Relaxed structures from a DFT study of the Al-terminated θ-CuAl2(110) / 4 atomic planes of W2N (fcc metal with ordered N in half of its octahedral holes)(001) / Al-terminated θ-CuAl2(110) junction

They can include metastable forms and reference structures, such as a clean host or a free molecule. Learned potentials proposed many of the starting structures, and made any amorphous part.

The stack (Al104Cu62N24W48), relaxed in r2SCAN under constraints:
238
Lattice="8.43 0 0 -4.0688 12.4122 0 0 0 45" pbc="T T F"
Al 7.022 2.065 6.5
Al 2.836 4.547 6.5
Al -1.35 7.03 6.5
Al 2.895 9.512 6.5
Al -1.291 11.995 6.5
Cu 4.9 0.824 7.246
Cu 2.807 2.065 7.239
Cu 0.714 3.306 7.246
Cu -1.379 4.547 7.239
Cu 4.958 5.789 7.246
Cu 2.865 7.03 7.239
Cu 0.773 8.271 7.246
Cu -1.32 9.512 7.239
Cu -3.413 10.753 7.246
Cu 2.924 11.995 7.239
Al 0.685 0.824 7.984
Al 4.929 3.306 7.984
Al 0.743 5.789 7.984
Al 4.988 8.271 7.984
Al 0.802 10.753 7.984
Al 3.451 0.767 9.339
Al 6.349 0.88 9.339
Al -0.735 3.249 9.339
Al 2.163 3.363 9.339
Al 3.509 5.732 9.339
Al 6.407 5.845 9.339
Al -0.676 8.214 9.339
Al 2.222 8.328 9.339
Al 3.568 10.697 9.339
Al -1.964 10.81 9.339
Al 0.685 0.824 10.694
Al 4.929 3.306 10.694
Al 0.743 5.789 10.694
Al 4.988 8.271 10.694
Al 0.802 10.753 10.694
Cu 4.886 0.776 11.433
Cu 2.805 2.099 11.403
Cu 0.741 3.367 11.432
Cu 4.949 5.758 11.445
Cu 2.865 6.992 11.427
Cu -1.315 9.559 11.436
Cu -3.415 10.742 11.39
Cu 2.92 11.928 11.424
Cu -1.374 4.579 11.525
Cu 0.778 8.3 11.453
Al 7.033 2.058 11.757
Al -1.366 7.074 12.063
Al 2.928 9.484 12.2
Al -1.328 12.006 12.155
Al 2.84 4.546 12.346
Al 1.382 1.848 13.419
Al 4.111 1.932 13.463
Al 1.531 7.125 13.501
Al 4.291 7.215 13.478
Al -2.756 9.496 13.549
Al 1.515 11.925 13.522
Al 4.361 11.961 13.533
Al 0.141 4.579 13.608
Al 5.51 4.584 13.621
Al 0.051 9.485 13.573
Al 7.058 1.947 14.243
Al -1.441 7.167 14.759
Al 2.909 9.622 14.931
Al -1.342 11.88 14.882
Al 2.826 4.526 15.197
Cu 5.014 2.817 15.449
Cu 0.641 2.829 15.478
Cu 0.654 6.201 15.51
Cu 4.945 6.179 15.555
Cu -3.45 10.748 15.624
Cu 0.801 10.749 15.577
Cu 2.907 12.21 15.649
Cu 2.806 1.792 15.679
Cu -1.398 4.595 15.656
Cu 2.827 7.296 15.719
Cu -1.342 9.442 15.704
Al 0.774 8.513 16.539
Al 0.741 0.502 16.611
Al 4.805 0.492 16.603
Al 4.951 8.5 16.554
Al 7.025 2.311 16.741
Al 0.705 4.508 17.054
Al 4.938 4.482 17.064
N -1.372 6.594 18.431
N -1.325 10.72 18.424
N 2.889 10.686 18.38
W 0.8 2.391 18.546
N 2.793 2.444 18.467
W 4.786 2.38 18.537
W 0.687 6.629 18.533
W 5.003 6.623 18.537
W -3.464 10.7 18.485
W 0.814 10.7 18.489
W 2.772 0.339 18.577
W 6.987 0.349 18.619
N 2.844 6.573 18.559
W 2.871 8.599 18.573
W -1.349 8.68 18.551
N 7.01 2.429 18.682
W -1.391 4.498 18.682
W 2.817 4.555 18.677
W 0.662 0.339 20.343
W 4.877 0.335 20.34
W 0.743 8.658 20.324
W 4.986 8.656 20.327
W 0.742 4.519 20.362
W 4.895 4.515 20.354
W -1.315 10.702 20.544
W 2.904 10.687 20.509
W 2.804 2.419 20.594
W -1.362 6.614 20.559
N 0.687 2.433 20.677
N 4.921 2.432 20.668
N 0.739 6.594 20.704
W 2.852 6.593 20.663
N 4.966 6.592 20.708
N -3.42 10.695 20.695
N 0.795 10.694 20.688
W 7.019 2.417 20.753
W 6.994 0.352 22.441
N 0.668 0.343 22.484
N 4.892 0.342 22.485
N 0.715 4.52 22.486
W 2.828 4.511 22.505
N 4.936 4.52 22.476
N 0.769 8.639 22.48
N 4.981 8.64 22.476
W 2.78 0.353 22.571
W -1.391 4.53 22.619
W -1.34 8.639 22.631
W 2.875 8.621 22.668
W 0.701 2.436 22.806
W 4.924 2.432 22.803
W 0.77 6.595 22.85
W 4.957 6.595 22.845
W -3.382 10.682 22.839
W 0.776 10.678 22.837
N 7.003 0.357 24.505
W 7.027 2.428 24.482
W 2.81 2.478 24.5
W 0.787 0.318 24.622
W 4.784 0.308 24.623
N 2.836 4.502 24.604
W 0.682 4.56 24.647
W 4.992 4.552 24.638
W 2.86 6.532 24.597
W -1.358 6.61 24.634
W -1.304 10.684 24.589
W 2.909 10.687 24.568
N 2.787 0.377 24.693
N -1.379 4.522 24.744
W 0.806 8.631 24.685
W 4.963 8.63 24.689
N 2.884 8.612 24.799
N -1.329 8.651 24.755
Al 0.706 2.435 26.116
Al 4.921 2.408 26.109
Al 7.017 0.243 26.439
Al 0.767 6.443 26.636
Al 4.945 6.427 26.621
Al -3.336 10.847 26.565
Al 0.728 10.84 26.574
Cu 7.024 2.525 27.513
Cu 2.82 5.221 27.454
Cu -1.35 7.371 27.469
Cu 4.972 8.679 27.55
Cu 2.898 10.141 27.528
Cu -1.271 12.138 27.496
Cu 4.939 4.105 27.62
Cu 0.793 8.68 27.598
Cu 0.633 0.765 27.7
Cu 5.008 0.751 27.731
Cu 0.647 4.125 27.664
Al 2.818 2.454 27.986
Al 2.901 7.55 28.24
Al -1.351 9.812 28.289
Al -1.447 5.095 28.416
Al 2.984 12.286 28.936
Al 0.126 2.512 29.57
Al 5.505 2.516 29.558
Al 0.037 7.418 29.603
Al 5.663 7.426 29.625
Al 4.351 9.89 29.641
Al 1.518 5.059 29.672
Al 4.279 5.144 29.695
Al 1.501 9.859 29.651
Al 0.03 12.285 29.716
Al -2.699 12.193 29.758
Al 2.827 2.479 30.834
Al 2.915 7.417 30.975
Al -1.343 9.94 31.015
Al -1.381 5.009 31.11
Al 2.949 12.406 31.42
Cu 0.727 1.3 31.745
Cu 7.042 2.514 31.654
Cu 4.935 3.693 31.733
Cu 2.851 4.926 31.748
Cu 0.765 6.233 31.721
Cu -1.328 7.493 31.739
Cu 0.803 11.121 31.741
Cu 2.791 0.031 31.774
Cu 5.001 8.675 31.784
Cu 2.906 9.862 31.75
Al 4.915 1.24 32.482
Al 0.729 3.722 32.482
Al 4.973 6.205 32.482
Al 0.788 8.687 32.482
Al -3.398 11.169 32.482
Al 7.681 1.183 33.837
Al 2.149 1.296 33.837
Al 3.495 3.665 33.837
Al 6.393 3.779 33.837
Al -0.691 6.148 33.837
Al 2.208 6.261 33.837
Al 3.554 8.63 33.837
Al -1.978 8.744 33.837
Al -0.632 11.113 33.837
Al 2.266 11.226 33.837
Al 4.915 1.24 35.191
Al 0.729 3.722 35.191
Al 4.973 6.205 35.191
Al 0.788 8.687 35.191
Al -3.398 11.169 35.191
Cu 0.7 1.24 35.93
Cu 7.037 2.481 35.937
Cu 4.944 3.722 35.93
Cu 2.851 4.963 35.937
Cu 0.758 6.205 35.93
Cu -1.334 7.446 35.937
Cu 5.003 8.687 35.93
Cu 2.91 9.928 35.937
Cu 0.817 11.169 35.93
Cu -1.276 12.411 35.937
Al 2.822 2.481 36.676
Al -1.364 4.963 36.676
Al 2.881 7.446 36.676
Al -1.305 9.928 36.676
Al 2.939 12.411 36.676

The stack (Al108Cu64N24W48), relaxed in r2SCAN under constraints:
244
Lattice="8.43 0 0 -4.0688 12.4122 0 0 0 45" pbc="T T F"
Al 0.578 2.017 6.5
Al 4.823 4.499 6.5
Al 0.637 6.982 6.5
Al 4.881 9.464 6.5
Al 0.695 11.947 6.5
Cu 6.886 0.776 7.246
Cu 4.794 2.017 7.239
Cu 2.701 3.258 7.246
Cu 0.608 4.499 7.239
Cu -1.485 5.74 7.246
Cu 4.852 6.982 7.239
Cu 2.759 8.223 7.246
Cu 0.666 9.464 7.239
Cu -1.427 10.705 7.246
Cu -3.52 11.947 7.239
Al 2.671 0.776 7.984
Al 6.916 3.258 7.984
Al 2.73 5.74 7.984
Al -1.456 8.223 7.984
Al 2.788 10.705 7.984
Al 5.437 0.719 9.339
Al -0.095 0.832 9.339
Al 1.252 3.201 9.339
Al 4.15 3.315 9.339
Al 5.496 5.684 9.339
Al -0.036 5.797 9.339
Al 1.31 8.166 9.339
Al 4.208 8.28 9.339
Al -2.876 10.649 9.339
Al 0.022 10.762 9.339
Al 2.671 0.776 10.694
Al 6.916 3.258 10.694
Al 2.73 5.74 10.694
Al -1.456 8.223 10.694
Al 2.788 10.705 10.694
Cu 6.895 0.796 11.39
Cu 4.783 2.02 11.423
Cu 2.68 3.228 11.439
Cu 0.613 4.504 11.444
Cu 4.855 6.988 11.433
Cu 2.76 8.221 11.41
Cu 0.672 9.458 11.433
Cu -3.522 11.943 11.429
Cu -1.475 5.783 11.461
Cu -1.425 10.676 11.482
Al 0.719 11.959 12.04
Al 4.817 4.498 12.052
Al 4.86 9.437 12.124
Al 0.55 2.01 12.228
Al 0.66 7.011 12.163
Al -0.991 4.328 13.413
Al 3.363 11.871 13.45
Al 2.191 4.652 13.451
Al -2.019 12.041 13.455
Al 6.179 1.958 13.59
Al 3.382 2.069 13.612
Al -2.133 6.962 13.628
Al 3.485 7.02 13.613
Al -0.717 9.461 13.603
Al 2.114 9.487 13.577
Al 4.816 4.464 14.683
Al 0.732 12.071 14.655
Al 0.703 7.155 14.803
Al 4.898 9.286 14.759
Al 0.625 1.971 14.93
Cu 0.524 4.685 15.184
Cu -3.528 11.66 15.294
Cu 2.618 3.361 15.714
Cu 0.684 9.873 15.696
Cu 2.646 0.675 15.753
Cu 6.937 0.737 15.81
Cu 4.957 6.657 15.802
Cu 2.811 8.242 15.901
Cu -1.391 8.302 15.874
Al 4.73 2.067 16.119
Al 7.114 3.299 16.242
Al 2.581 5.755 16.429
Al 2.908 10.711 16.632
Al -1.537 10.71 16.663
Al -1.13 5.984 16.752
Cu 4.901 4.366 17.14
Cu 0.695 12.256 17.086
Al 0.61 0.388 17.31
Al 0.728 8.17 17.318
Al 4.953 8.51 17.307
Cu 0.73 4.222 17.444
N 2.855 10.498 18.786
N 2.776 2.222 18.929
N -1.404 6.324 18.949
N -1.344 10.488 18.88
N 6.964 2.213 19.019
W 4.84 2.255 19.041
N 2.83 6.329 18.956
W 4.919 6.311 19.043
W 0.76 10.455 18.957
W 4.966 10.537 18.997
W 2.751 0.165 19.074
W 6.951 0.189 19.079
W 0.693 2.245 19.135
W 7.007 4.243 19.118
W 2.81 4.271 19.116
W 0.726 6.286 19.108
W -1.373 8.397 19.095
W 2.845 8.391 19.073
W 0.615 0.143 20.841
W 4.852 0.141 20.777
W 0.738 8.404 20.797
W 4.943 8.413 20.804
W 0.697 4.283 20.917
W 4.888 4.275 20.862
W -1.341 10.488 21.007
W 2.88 10.488 20.951
W 2.78 2.22 21.071
W 7.007 2.225 21.131
W -1.384 6.329 21.067
W 2.836 6.338 21.077
N 0.773 10.478 21.11
N 4.985 10.481 21.15
N 4.891 2.204 21.199
N 4.944 6.348 21.216
N 0.683 2.208 21.258
N 0.723 6.346 21.26
N 4.859 0.14 22.911
N 0.75 8.413 22.91
N 0.65 0.145 22.972
W 6.965 0.123 23.038
N 4.918 4.28 23.022
N 4.959 8.411 22.954
W 2.762 0.129 23.099
N 0.7 4.282 23.059
W -1.362 8.422 23.091
W 2.856 8.431 23.101
W 2.814 4.272 23.168
W 7.023 4.272 23.221
W 4.927 2.205 23.33
W -3.415 10.486 23.307
W 0.776 10.477 23.252
W 0.69 2.207 23.393
W 4.96 6.347 23.367
W 0.735 6.355 23.372
W 4.849 0.102 25.034
W 0.702 0.092 25.129
N 7.008 0.135 25.15
W 2.79 2.182 25.097
W 7.021 2.158 25.091
W -1.372 6.37 25.097
W 2.846 6.365 25.076
W 0.748 8.475 25.06
W 4.984 8.45 25.127
W -1.337 10.488 25.053
W 2.896 10.517 25.051
N 2.766 0.125 25.241
W 4.937 4.223 25.175
W 0.714 4.306 25.213
N -1.357 8.431 25.211
N 2.877 8.436 25.218
N 2.818 4.272 25.297
N -1.381 4.262 25.387
Cu 0.742 10.536 26.725
Al 4.931 1.955 26.86
Al 4.951 6.253 26.864
Al 0.745 6.594 26.852
Cu 4.999 10.399 27.029
Cu 0.776 2.509 27.085
Al 2.601 8.786 27.422
Al 3.001 4.058 27.502
Al 7 4.059 27.534
Al -1.112 9.017 27.75
Al 2.783 11.473 27.923
Al 0.81 0.287 28.051
Cu -1.338 6.528 28.269
Cu 2.862 6.466 28.296
Cu 7.033 1.621 28.357
Cu 2.895 1.682 28.415
Cu 4.944 8.11 28.366
Cu 0.787 4.897 28.479
Cu -1.144 11.412 28.459
Cu 5 3.12 28.861
Cu 0.948 10.088 28.988
Al 4.917 0.391 29.246
Al 5.004 5.488 29.414
Al 0.769 7.616 29.365
Al 0.739 2.698 29.514
Al -3.345 10.305 29.486
Al 3.603 7.81 30.542
Al 2.159 0.294 30.558
Al 7.79 0.402 30.579
Al -0.644 5.282 30.594
Al 2.189 5.312 30.568
Al -2.013 7.751 30.557
Al 3.497 2.735 30.709
Al 6.532 2.899 30.715
Al -0.722 10.12 30.718
Al 2.464 10.444 30.757
Al 4.99 0.351 31.944
Al 5.041 5.335 32.048
Al 0.811 7.761 32.005
Al 0.751 2.813 32.129
Al -3.346 10.273 32.117
Cu 0.756 0.339 32.746
Cu 4.993 2.829 32.74
Cu 2.896 4.094 32.685
Cu 0.799 5.314 32.736
Cu 5.046 7.784 32.736
Cu 2.946 8.989 32.709
Cu 0.858 10.267 32.724
Cu -1.209 11.544 32.729
Cu 7.076 1.565 32.779
Cu -1.289 6.551 32.759
Al 2.869 1.584 33.475
Al -1.317 4.067 33.475
Al 2.927 6.549 33.475
Al -1.259 9.031 33.475
Al 2.985 11.514 33.475
Al 5.634 1.527 34.829
Al 0.103 1.641 34.829
Al 1.449 4.01 34.829
Al 4.347 4.123 34.829
Al 5.693 6.492 34.829
Al 0.161 6.606 34.829
Al 1.507 8.975 34.829
Al 4.405 9.088 34.829
Al -2.679 11.457 34.829
Al 0.219 11.571 34.829
Al 2.869 1.584 36.184
Al -1.317 4.067 36.184
Al 2.927 6.549 36.184
Al -1.259 9.031 36.184
Al 2.985 11.514 36.184
Cu 0.746 0.343 36.93
Cu 7.084 1.584 36.923
Cu 4.991 2.825 36.93
Cu 2.898 4.067 36.923
Cu 0.805 5.308 36.93
Cu -1.288 6.549 36.923
Cu 5.049 7.79 36.93
Cu 2.956 9.031 36.923
Cu 0.863 10.273 36.93
Cu -1.23 11.514 36.923
Al 4.961 0.343 37.669
Al 0.776 2.825 37.669
Al 5.02 5.308 37.669
Al 0.834 7.79 37.669
Al -3.352 10.273 37.669

One of the parted halves (Al52Cu31N24W48), relaxed in r2SCAN with the first 35 atoms held:
155
Lattice="8.43 0 0 -4.0688 12.4122 0 0 0 45" pbc="T T F"
Al 7.708 1.845 6.5
Al 3.522 4.328 6.5
Al -0.663 6.81 6.5
Al 3.581 9.293 6.5
Al -0.605 11.775 6.5
Cu 5.586 0.604 7.246
Cu 3.493 1.845 7.239
Cu 1.4 3.086 7.246
Cu -0.693 4.328 7.239
Cu 5.644 5.569 7.246
Cu 3.552 6.81 7.239
Cu 1.459 8.051 7.246
Cu -0.634 9.293 7.239
Cu -2.727 10.534 7.246
Cu 3.61 11.775 7.239
Al 1.371 0.604 7.984
Al 5.615 3.086 7.984
Al 1.429 5.569 7.984
Al 5.674 8.051 7.984
Al 1.488 10.534 7.984
Al 4.137 0.547 9.339
Al 7.035 0.661 9.339
Al -0.049 3.03 9.339
Al 2.849 3.143 9.339
Al 4.195 5.512 9.339
Al -1.336 5.626 9.339
Al 0.01 7.995 9.339
Al 2.908 8.108 9.339
Al 4.254 10.477 9.339
Al -1.278 10.59 9.339
Al 1.371 0.604 10.694
Al 5.615 3.086 10.694
Al 1.429 5.569 10.694
Al 5.674 8.051 10.694
Al 1.488 10.534 10.694
Cu 5.563 0.598 11.421
Cu 5.663 5.583 11.433
Cu 3.551 6.796 11.43
Cu 1.439 8.024 11.419
Cu -0.638 9.282 11.438
Cu -2.71 10.561 11.435
Cu 3.619 11.804 11.445
Cu 3.472 1.809 11.478
Cu 1.398 3.081 11.472
Cu -0.68 4.356 11.473
Al 3.573 9.297 11.874
Al 7.683 1.86 12.001
Al 3.539 4.316 11.981
Al -0.657 6.816 12.221
Al -0.58 11.739 12.238
Al 2.066 6.803 13.516
Al 4.986 6.767 13.546
Al -2.007 9.271 13.516
Al 0.76 9.372 13.515
Al 2.128 11.743 13.51
Al -3.325 11.813 13.53
Al 2.127 1.898 13.648
Al 4.933 1.926 13.55
Al 0.71 4.337 13.626
Al 6.328 4.294 13.588
Al 3.64 9.246 14.385
Al 7.742 1.965 14.579
Al 3.571 4.289 14.569
Al -0.757 6.771 14.885
Al -0.608 11.826 14.94
Cu 3.622 11.537 15.512
Cu 5.646 0.691 15.602
Cu 3.516 6.924 15.588
Cu 5.674 8.047 15.648
Cu 1.434 8.232 15.635
Cu 5.638 5.518 15.74
Cu -2.683 10.47 15.677
Cu 1.4 0.576 15.751
Cu 3.516 1.876 15.904
Al 1.405 5.709 15.946
Cu -0.661 4.284 15.953
Al 1.541 10.698 16.217
Al 5.62 3.08 16.31
Al -0.688 9.211 16.273
Al 1.408 3.006 16.364
Cu 3.511 4.841 16.858
Al 3.643 9.101 16.915
Al 7.704 0.984 16.951
W -0.688 6.897 17.582
W -0.756 11.482 17.605
N 1.28 11.231 18.257
N 1.394 2.951 18.431
N 5.582 2.973 18.35
N 1.303 7.052 18.442
N 5.767 7.094 18.42
W 1.288 9.074 18.438
W -2.5 9.169 18.404
W 3.559 11.22 18.427
W 5.533 0.859 18.491
W 3.495 2.946 18.547
W -0.725 3.012 18.526
W 5.707 5.076 18.516
W 3.541 7.013 18.484
N -2.664 11.225 18.511
W 1.406 0.849 18.567
W 1.392 5.04 18.598
W 3.494 0.821 20.211
W 7.655 0.88 20.221
W -0.709 5.078 20.244
W -0.636 9.145 20.208
W 3.566 9.134 20.16
W 3.546 4.998 20.278
W 1.569 11.185 20.347
W 1.429 2.945 20.543
W 5.644 2.948 20.47
W 1.508 7.092 20.526
W 5.674 7.097 20.511
N -0.625 7.115 20.63
N 3.595 7.078 20.636
W -2.676 11.206 20.591
N -0.568 11.18 20.603
N 3.65 11.207 20.585
N 3.547 2.904 20.676
N -0.679 2.966 20.659
N 3.537 0.872 22.435
N 7.73 0.874 22.41
N -0.585 9.146 22.44
N 3.616 9.145 22.38
W 1.415 0.855 22.549
N -0.644 5.007 22.451
N 3.574 5.005 22.451
W 1.522 9.158 22.543
W 5.632 0.858 22.561
W 1.464 5.016 22.566
W 5.677 5.018 22.57
W -2.71 9.151 22.551
W -0.592 11.209 22.744
W -0.631 2.946 22.805
W 3.543 2.931 22.813
W -0.615 7.083 22.76
W 3.627 7.08 22.79
W 3.699 11.213 22.758
W 1.447 2.94 24.443
W 5.664 2.928 24.428
W 1.497 7.09 24.422
W 5.722 7.079 24.437
W -2.663 11.21 24.426
W 1.544 11.213 24.405
W 3.531 0.851 24.518
W 7.738 0.862 24.501
W -0.639 5.021 24.528
W 3.579 5.014 24.527
W -0.582 9.15 24.509
W 3.623 9.152 24.492
N 1.419 0.866 24.824
N 5.636 0.864 24.832
N 1.47 5.017 24.836
N 5.685 5.004 24.838
N -2.694 9.146 24.826
N 1.52 9.151 24.822

One of the parted halves (Al50Cu30), relaxed in r2SCAN with the first 35 atoms held:
80
Lattice="8.43 0 0 -4.0688 12.4122 0 0 0 45" pbc="T T F"
Al 5.676 1.512 32.292
Al 1.49 3.994 32.292
Al 5.734 6.477 32.292
Al 1.549 8.959 32.292
Al -2.637 11.442 32.292
Al 0.012 1.455 33.647
Al 2.91 1.569 33.647
Al 4.256 3.938 33.647
Al -1.276 4.051 33.647
Al 0.07 6.42 33.647
Al 2.968 6.534 33.647
Al 4.315 8.903 33.647
Al -1.217 9.016 33.647
Al 0.129 11.385 33.647
Al 3.027 11.499 33.647
Al 5.676 1.512 35.001
Al 1.49 3.994 35.001
Al 5.734 6.477 35.001
Al 1.549 8.959 35.001
Al -2.637 11.442 35.001
Cu 3.554 0.271 35.747
Cu 1.461 1.512 35.74
Cu -0.632 2.753 35.747
Cu 5.705 3.994 35.74
Cu 3.612 5.236 35.747
Cu 1.519 6.477 35.74
Cu -0.573 7.718 35.747
Cu -2.666 8.959 35.74
Cu 3.671 10.201 35.747
Cu 1.578 11.442 35.74
Al 7.769 0.271 36.486
Al 3.583 2.753 36.486
Al -0.603 5.236 36.486
Al 3.642 7.718 36.486
Al -0.544 10.201 36.486
Al 5.676 1.512 26.991
Al 1.491 3.995 26.99
Al 5.736 6.478 26.99
Al 1.55 8.96 26.992
Al -2.637 11.443 26.99
Cu 3.554 0.271 27.433
Cu 1.462 1.512 27.421
Cu -0.632 2.753 27.43
Cu 5.706 3.995 27.42
Cu 3.614 5.236 27.431
Cu 1.521 6.478 27.421
Cu -0.573 7.719 27.431
Cu -2.666 8.96 27.422
Cu 3.672 10.202 27.432
Cu 1.579 11.443 27.424
Al 7.77 0.272 28.061
Al 3.585 2.754 28.061
Al -0.602 5.237 28.062
Al 3.643 7.719 28.062
Al -0.545 10.202 28.061
Al 2.116 0.236 29.509
Al 4.992 0.309 29.51
Al 6.362 2.718 29.508
Al 0.807 2.792 29.508
Al 2.175 5.199 29.508
Al 5.051 5.272 29.508
Al -2.011 7.681 29.509
Al 0.865 7.755 29.509
Al -3.322 10.237 29.509
Al 2.232 10.162 29.509
Al 7.769 0.271 30.816
Al 3.584 2.753 30.817
Al -0.603 5.236 30.818
Al 3.642 7.718 30.817
Al -0.545 10.202 30.817
Cu 3.554 0.271 31.576
Cu 1.461 1.513 31.577
Cu -0.631 2.753 31.575
Cu 5.705 3.994 31.577
Cu 3.612 5.235 31.575
Cu 1.519 6.477 31.577
Cu -0.573 7.719 31.575
Cu -2.666 8.96 31.577
Cu 3.671 10.201 31.575
Cu 1.578 11.441 31.576
